Relaxed point defects in Hf3TiO8 (P-1)

Each is one defect in a periodic cell, named by the atoms that it adds and removes. Nearby atoms may have rearranged, and its site needn't be the most stable one. Unless it was free, the lattice is the bulk crystal's, which may come from another functional.

Ti in place of one O atom (Hf24O63Ti9, charge +5, atomic moments summing to 1 μB), loosely relaxed in r2SCAN:
96
Lattice="1.7164 -10.3785 -0.0074 -9.2295 -5.2284 0.0051 0.9972 -5.0406 -10.205" pbc="T T T"
Hf -3.981 -11.777 -10.063
Hf 0.999 -11.737 -10.084
Hf -3.141 -16.967 -10.006
Hf 0.214 -6.524 -9.843
O -4.749 -13.677 -9.426
O 0.232 -13.586 -9.427
O -5.653 -8.478 -9.312
O -0.609 -8.413 -9.347
O -7.179 -15.345 -9.128
O -2.063 -15.348 -9.02
O -2.983 -10.147 -8.978
O -6.7 -17.895 -8.863
O -7.471 -12.748 -8.874
O -2.464 -12.715 -8.912
O -3.324 -7.545 -8.862
O -8.037 -10.174 -8.827
O -4.419 -16.267 -8.576
O -0.261 -11.085 -8.572
O -5.236 -11.141 -8.537
O -1.147 -5.838 -8.535
Hf 1.288 -14.302 -7.974
Hf -3.594 -14.385 -7.93
Hf -4.509 -9.229 -7.87
Hf 0.543 -9.238 -7.928
Ti -5.909 -16.501 -7.54
Ti -6.665 -11.499 -7.534
Ti -1.778 -11.358 -7.471
Ti -2.681 -6.173 -7.444
O -5.327 -14.765 -6.854
O -1.148 -9.621 -6.795
O -0.262 -14.817 -6.746
O -6.419 -9.748 -6.75
O 1.673 -10.492 -6.473
O -2.532 -15.678 -6.44
O -3.036 -13.069 -6.432
O -3.437 -10.484 -6.404
O -3.993 -7.907 -6.402
O 1.132 -7.817 -6.446
O 1.941 -13.267 -6.32
O -4.979 -17.314 -6.098
O -5.764 -12.246 -6.099
O -0.74 -12.161 -6.093
O -1.615 -7.043 -6.136
Hf -1.539 -14.042 -5.355
Hf -2.446 -8.89 -5.364
Hf -6.543 -14.099 -5.346
Hf -7.339 -8.742 -5.279
Hf 0.995 -11.85 -5.075
Hf -4.075 -11.872 -4.973
Hf -4.924 -6.605 -4.952
Hf 0.038 -6.969 -4.922
O -8.175 -10.41 -4.358
O -4.853 -13.739 -4.207
O -0.665 -8.712 -4.195
O -1.554 -3.367 -4.175
O -5.725 -8.449 -4.146
O -7.283 -15.472 -3.901
O -3.081 -10.203 -3.876
O -3.419 -7.619 -3.881
O -3.927 -5.003 -3.889
O -7.598 -12.955 -3.797
O -2.563 -12.807 -3.82
O -8.554 -7.707 -3.708
O -1.202 -6.078 -3.556
O -5.311 -11.088 -3.531
O -6.173 -5.86 -3.491
O -0.217 -11.307 -3.373
Ti -0.268 -4.592 -3.011
Ti -3.808 -14.463 -2.83
Ti -4.687 -9.285 -2.817
Ti 0.446 -9.319 -2.718
Hf -6.898 -11.569 -2.401
Hf -2.163 -11.352 -2.393
Hf -2.911 -6.269 -2.411
Hf -7.806 -6.198 -2.366
Ti -1.375 -2.539 -2.406
O -6.253 -9.601 -1.81
O -2.004 -4.288 -1.811
O -5.355 -14.719 -1.725
O -1.171 -9.599 -1.736
O 0.693 -5.334 -1.49
O -3.116 -13.067 -1.351
O 1.039 -7.961 -1.374
O -4.026 -7.914 -1.429
O -3.603 -10.448 -1.272
O -4.36 -5.277 -1.275
O 0.146 -2.639 -1.272
O 1.53 -10.48 -1.228
O -0.764 -12.224 -0.995
O -5.884 -12.223 -0.864
O -6.73 -6.998 -0.892
O -1.724 -6.949 -0.939
Hf -7.429 -8.893 -0.281
Hf -2.473 -8.852 -0.28
Hf -6.627 -14.089 -0.182
Hf -3.339 -3.718 -0.185

One O vacancy (Hf48O127Ti16, charge +2), relaxed in r2SCAN:
191
Lattice="-8.3713 -10.4177 0.0014 -9.9486 0.1095 -10.1925 10.2267 0.1878 -10.21" pbc="T T T"
O -7.876 -10.013 -19.171
O -3.687 -4.807 -19.154
O -6.016 -5.769 -18.685
O -1.846 -0.553 -18.712
Hf -9.413 -9.094 -18.066
Hf -5.223 -3.878 -18.059
Ti -2.502 -6.015 -17.615
Ti 1.68 -0.794 -17.641
O -6.062 -9.432 -16.959
O -1.868 -4.246 -16.957
O -8.852 -7.777 -16.562
O -3.808 -7.728 -16.569
O -4.667 -2.56 -16.561
O 0.393 -2.567 -16.578
O 0.07 0.046 -16.595
O -4.118 -5.147 -16.545
O -2.342 -1.638 -16.274
O 2.689 -1.592 -16.266
O -6.566 -6.807 -16.201
O -1.494 -6.8 -16.244
Hf -7.306 -8.715 -15.513
Hf -2.273 -8.679 -15.494
Hf -3.127 -3.502 -15.507
Hf 1.947 -3.495 -15.515
Hf -0.589 -1.334 -15.166
Hf -9.885 -6.531 -15.13
Hf -4.819 -6.498 -15.096
Hf -5.668 -1.306 -15.102
O -10.671 -8.42 -14.41
O -5.597 -8.382 -14.363
O -1.403 -3.164 -14.366
O -6.459 -3.221 -14.29
O -8.006 -10.096 -14.078
O -8.844 -4.87 -14.066
O 1.231 -4.823 -14.056
O -13.04 -10.077 -14.045
O -2.969 -10.02 -14.043
O -8.418 -7.512 -13.963
O -3.292 -7.435 -14.011
O -3.847 -4.83 -14.013
O -4.14 -2.254 -14.026
O 0.917 -2.247 -14.03
O -11.094 -5.754 -13.661
O -1.018 -5.715 -13.657
O -1.913 -0.557 -13.741
O -6.918 -0.543 -13.666
O 3.154 -0.496 -13.645
O -6.034 -5.83 -13.543
Ti -9.668 -9.319 -13.139
Ti -14.653 -9.184 -12.987
Ti -4.574 -9.149 -12.982
Ti -5.388 -3.977 -12.958
Ti -0.368 -3.94 -12.999
Hf -7.858 -5.987 -12.677
Hf 1.457 -0.881 -12.556
Hf 6.515 -0.863 -12.557
Hf -2.699 -6.091 -12.546
Hf 2.335 -6.069 -12.546
Hf -3.607 -0.919 -12.548
O -11.079 -9.441 -11.924
O -6.113 -9.369 -11.875
O -1.049 -9.398 -11.911
O -1.912 -4.202 -11.913
O 3.138 -4.183 -11.912
O -6.893 -4.376 -11.766
O -13.916 -7.824 -11.55
O 1.171 -7.757 -11.56
O -9.779 -2.581 -11.556
O -4.739 -2.609 -11.577
O 0.302 -2.558 -11.567
O 5.348 -2.558 -11.572
O -3.899 -7.759 -11.524
O -9.362 -5.103 -11.48
O 0.793 -5.13 -11.453
O 4.976 0.075 -11.462
O -4.232 -5.165 -11.393
O -5.076 0.034 -11.441
O -0.09 0.088 -11.448
O -8.316 -7.437 -11.288
O -11.566 -6.884 -11.094
O 3.485 -6.807 -11.071
O -7.444 -1.691 -11.102
O -2.433 -1.64 -11.084
O 2.599 -1.604 -11.07
O 7.648 -1.598 -11.068
O -1.585 -6.827 -11.049
Hf -12.367 -8.758 -10.416
Hf -2.297 -8.746 -10.441
Hf 2.73 -8.699 -10.427
Hf -8.224 -3.534 -10.412
Hf -3.16 -3.519 -10.427
Hf 1.867 -3.511 -10.432
Hf 6.896 -3.492 -10.419
Hf -7.354 -8.887 -10.297
Hf -14.968 -6.621 -9.975
Hf -9.873 -6.581 -9.966
Hf 0.16 -6.56 -9.99
Hf -10.798 -1.403 -9.988
Hf -5.755 -1.38 -9.974
Hf -0.728 -1.387 -9.984
Hf 4.33 -1.348 -9.999
Hf -4.684 -6.54 -9.878
O -10.591 -8.504 -9.398
O -0.596 -8.456 -9.353
O -5.64 -8.36 -9.398
O -15.718 -8.504 -9.334
O -11.539 -3.311 -9.344
O -1.454 -3.262 -9.345
O -6.517 -3.238 -9.308
O 3.582 -3.238 -9.344
O -13.042 -10.176 -8.961
O -2.993 -10.132 -8.978
O -8.847 -4.983 -8.979
O 1.234 -4.938 -8.97
O -8.032 -10.222 -8.926
O -3.753 -4.937 -8.92
O -4.198 -2.331 -8.857
O -13.39 -7.561 -8.842
O -3.293 -7.507 -8.804
O 1.706 -7.498 -8.835
O -9.241 -2.346 -8.837
O 0.844 -2.321 -8.845
O 5.881 -2.284 -8.844
O -8.348 -7.579 -8.723
O -6.163 -5.874 -8.645
O -11.18 -5.947 -8.493
O -1.103 -5.88 -8.497
O -7.024 -0.691 -8.519
O -1.994 -0.705 -8.5
O 3.025 -0.645 -8.545
Hf -14.575 -9.244 -7.859
Hf -4.521 -9.226 -7.863
Hf -10.405 -4.062 -7.869
Hf -5.36 -4.009 -7.871
Hf -0.295 -4.007 -7.87
Hf -9.567 -9.246 -7.815
Ti -7.68 -6.189 -7.424
Ti -2.612 -6.11 -7.383
Ti 2.394 -6.141 -7.43
Ti -3.524 -0.979 -7.413
Ti 1.517 -0.975 -7.408
Ti 6.585 -0.937 -7.435
O -11.267 -9.605 -6.75
O -6.215 -9.602 -6.767
O -1.176 -9.586 -6.768
O -7.023 -4.422 -6.754
O 3.029 -4.364 -6.753
O -1.984 -4.377 -6.723
O -3.972 -7.896 -6.38
O -9.268 -5.341 -6.383
O -4.256 -5.281 -6.368
O 0.777 -5.275 -6.373
O -4.796 -2.676 -6.386
O 0.262 -2.667 -6.386
O -5.129 -0.096 -6.363
O -0.074 -0.098 -6.364
O 4.933 -0.07 -6.387
O -9.014 -7.948 -6.304
O -6.662 -6.979 -6.088
O -1.643 -6.965 -6.05
O 2.573 -1.756 -6.059
O -2.489 -1.753 -6.049
Hf -7.447 -8.859 -5.292
Hf -2.449 -8.85 -5.33
Hf -3.27 -3.629 -5.292
Hf 1.782 -3.613 -5.324
Hf -9.988 -6.661 -4.895
Hf -4.948 -6.624 -4.902
Hf -5.819 -1.432 -4.902
Hf -0.773 -1.43 -4.894
O -5.729 -8.502 -4.152
O -6.578 -3.316 -4.159
O -1.552 -3.293 -4.152
O -10.781 -8.527 -4.137
O -8.135 -10.195 -3.84
O -8.457 -7.608 -3.808
O -3.417 -7.579 -3.837
O -3.946 -4.982 -3.835
O -4.28 -2.382 -3.834
O 0.772 -2.38 -3.833
O -6.205 -5.876 -3.468
O -2.013 -0.668 -3.454
Ti -9.733 -9.308 -2.786
Ti -5.556 -4.105 -2.787
Ti -0.553 -4.071 -2.756
Hf 1.331 -1.027 -2.354
Hf -2.837 -6.254 -2.345
O -6.213 -9.569 -1.694
O -2.067 -4.344 -1.709
O -4.37 -5.316 -1.239
O -0.193 -0.084 -1.249

One Hf vacancy (Hf47O128Ti16, charge -4), relaxed in r2SCAN:
191
Lattice="-8.3713 -10.4177 0.0014 -9.9486 0.1095 -10.1925 10.2267 0.1878 -10.21" pbc="T T T"
O -7.832 -10.013 -19.185
O -3.693 -4.797 -19.167
O -1.863 -0.512 -18.761
O -6.028 -5.766 -18.721
Hf -5.265 -3.912 -18.051
Hf -9.313 -9.044 -17.977
Ti -2.542 -6.022 -17.6
Ti 1.704 -0.518 -17.554
Ti -7.616 -6.086 -17.531
O -6.03 -9.376 -17.047
O -1.892 -4.257 -16.934
O -8.972 -7.507 -16.744
O -0.04 -0.071 -16.713
O -3.784 -7.722 -16.598
O -4.122 -5.161 -16.565
O 0.293 -2.667 -16.49
O -4.727 -2.598 -16.542
O -1.45 -6.816 -16.29
O -6.538 -6.649 -16.262
O -2.388 -1.622 -16.3
O 2.64 -1.555 -16.218
Hf -2.289 -8.655 -15.485
Hf -3.162 -3.492 -15.508
Hf 1.905 -3.458 -15.535
Hf -9.809 -6.551 -15.114
Hf -4.893 -6.536 -15.084
Hf -5.676 -1.289 -15.105
Hf -0.62 -1.226 -15.141
O -10.682 -8.371 -14.41
O -6.474 -3.167 -14.338
O -1.457 -3.112 -14.331
O -5.408 -8.322 -14.203
O -3.124 -7.302 -14.114
O 1.238 -4.804 -14.069
O -13.091 -10.029 -14.042
O -2.964 -10.013 -14.035
O -8.847 -4.844 -14.019
O -3.871 -4.807 -14.031
O 0.879 -2.264 -14.013
O -4.154 -2.207 -14.04
O -8.093 -10.14 -13.922
O -8.515 -7.467 -13.854
O -1.992 -0.465 -13.797
O -11.124 -5.731 -13.665
O -0.997 -5.671 -13.677
O -6.942 -0.547 -13.664
O -6.102 -5.74 -13.628
O 3.163 -0.568 -13.599
Ti -9.506 -9.129 -13.107
Ti -14.654 -9.181 -12.982
Ti -10.475 -4.004 -13.001
Ti -5.459 -3.967 -12.977
Ti -0.374 -3.89 -13.037
Ti -4.607 -9.202 -12.932
Hf -2.7 -6.076 -12.567
Hf 2.328 -6.059 -12.56
Hf -3.548 -0.859 -12.572
Hf 1.409 -0.878 -12.553
Hf -7.792 -6.136 -12.513
Hf 6.502 -0.865 -12.546
O -11.135 -9.426 -11.922
O -1.05 -9.401 -11.903
O -6.972 -4.231 -11.875
O -1.91 -4.199 -11.912
O 3.128 -4.177 -11.927
O -6.129 -9.464 -11.826
O -13.948 -7.832 -11.587
O -3.85 -7.79 -11.564
O 1.165 -7.77 -11.596
O -9.786 -2.616 -11.574
O -4.737 -2.612 -11.572
O 0.289 -2.578 -11.562
O 5.34 -2.562 -11.583
O -8.913 -7.807 -11.455
O 0.812 -5.149 -11.452
O -5.121 0.03 -11.46
O -9.323 -5.175 -11.426
O -4.245 -5.172 -11.446
O -0.09 0.041 -11.372
O 5.015 0.045 -11.403
O -11.656 -6.863 -11.065
O -6.605 -6.868 -11.05
O -1.554 -6.83 -11.076
O 3.484 -6.813 -11.115
O -7.481 -1.663 -11.069
O -2.434 -1.638 -11.082
O 7.658 -1.617 -11.088
O 2.588 -1.634 -11.045
Hf -12.379 -8.771 -10.466
Hf -7.382 -8.761 -10.389
Hf -2.294 -8.719 -10.403
Hf 2.719 -8.7 -10.438
Hf -8.256 -3.543 -10.394
Hf -3.184 -3.537 -10.45
Hf 1.854 -3.52 -10.433
Hf 6.888 -3.495 -10.426
Hf -15.002 -6.603 -9.959
Hf -9.941 -6.605 -9.963
Hf -4.884 -6.587 -9.994
Hf 0.158 -6.569 -9.973
Hf -10.788 -1.418 -9.957
Hf -5.749 -1.383 -9.994
Hf -0.729 -1.37 -9.969
Hf 4.307 -1.358 -9.976
O -15.704 -8.515 -9.391
O 3.579 -3.26 -9.366
O -10.696 -8.489 -9.318
O -5.647 -8.465 -9.312
O -0.579 -8.449 -9.326
O -11.597 -3.296 -9.312
O -6.508 -3.28 -9.348
O -1.477 -3.264 -9.346
O -13 -10.181 -8.979
O -2.988 -10.131 -8.952
O -8.862 -4.997 -8.953
O -3.837 -4.945 -8.977
O 1.176 -4.929 -8.98
O -8.017 -10.17 -8.908
O 1.751 -7.517 -8.922
O -9.295 -2.406 -8.864
O -13.43 -7.543 -8.848
O -8.387 -7.539 -8.788
O -3.336 -7.511 -8.836
O -4.204 -2.326 -8.843
O 0.833 -2.313 -8.848
O 5.864 -2.282 -8.846
O -11.223 -5.917 -8.504
O -6.159 -5.897 -8.51
O -1.129 -5.88 -8.502
O -6.969 -0.697 -8.547
O -1.989 -0.701 -8.487
O 3.048 -0.69 -8.49
Hf -14.563 -9.24 -7.897
Hf -4.515 -9.223 -7.851
Hf -10.419 -4.048 -7.855
Hf -5.365 -4.012 -7.877
Hf -0.317 -3.996 -7.863
Hf -9.568 -9.237 -7.837
Ti 6.614 -0.887 -7.469
Ti -7.696 -6.175 -7.428
Ti -2.652 -6.144 -7.417
Ti -3.548 -0.962 -7.409
Ti 1.496 -0.961 -7.403
O -1.156 -9.538 -6.777
O -7.055 -4.386 -6.762
O -2.043 -4.346 -6.773
O 2.963 -4.302 -6.795
O -11.255 -9.62 -6.727
O -6.214 -9.6 -6.735
O -3.98 -7.888 -6.376
O -9.277 -5.352 -6.386
O -4.281 -5.272 -6.367
O -4.811 -2.668 -6.385
O 0.239 -2.61 -6.405
O -5.133 -0.092 -6.366
O 4.967 -0.064 -6.371
O -8.998 -7.932 -6.343
O 0.723 -5.168 -6.329
O -0.094 -0.072 -6.345
O -6.68 -6.968 -6.056
O -1.694 -6.906 -6.036
O -2.506 -1.745 -6.042
O 2.535 -1.717 -6.035
Hf -7.453 -8.845 -5.293
Hf -2.414 -8.824 -5.318
Hf -3.282 -3.621 -5.31
Hf 1.765 -3.605 -5.31
Hf -9.993 -6.645 -4.908
Hf -4.956 -6.619 -4.909
Hf -5.863 -1.416 -4.894
Hf -0.789 -1.41 -4.896
O -5.739 -8.492 -4.151
O -6.581 -3.32 -4.171
O -1.556 -3.293 -4.172
O -10.757 -8.525 -4.145
O -8.15 -10.177 -3.83
O -8.45 -7.578 -3.835
O -3.429 -7.55 -3.847
O -3.957 -4.96 -3.843
O -4.295 -2.376 -3.833
O 0.745 -2.353 -3.842
O -6.204 -5.867 -3.473
O -2.026 -0.672 -3.451
Ti -9.747 -9.309 -2.777
Ti -5.563 -4.086 -2.802
Hf -2.855 -6.235 -2.349
Hf 1.323 -1.036 -2.345
O -6.242 -9.574 -1.719
O -2.059 -4.356 -1.7
O -4.392 -5.311 -1.249
O -0.21 -0.102 -1.245
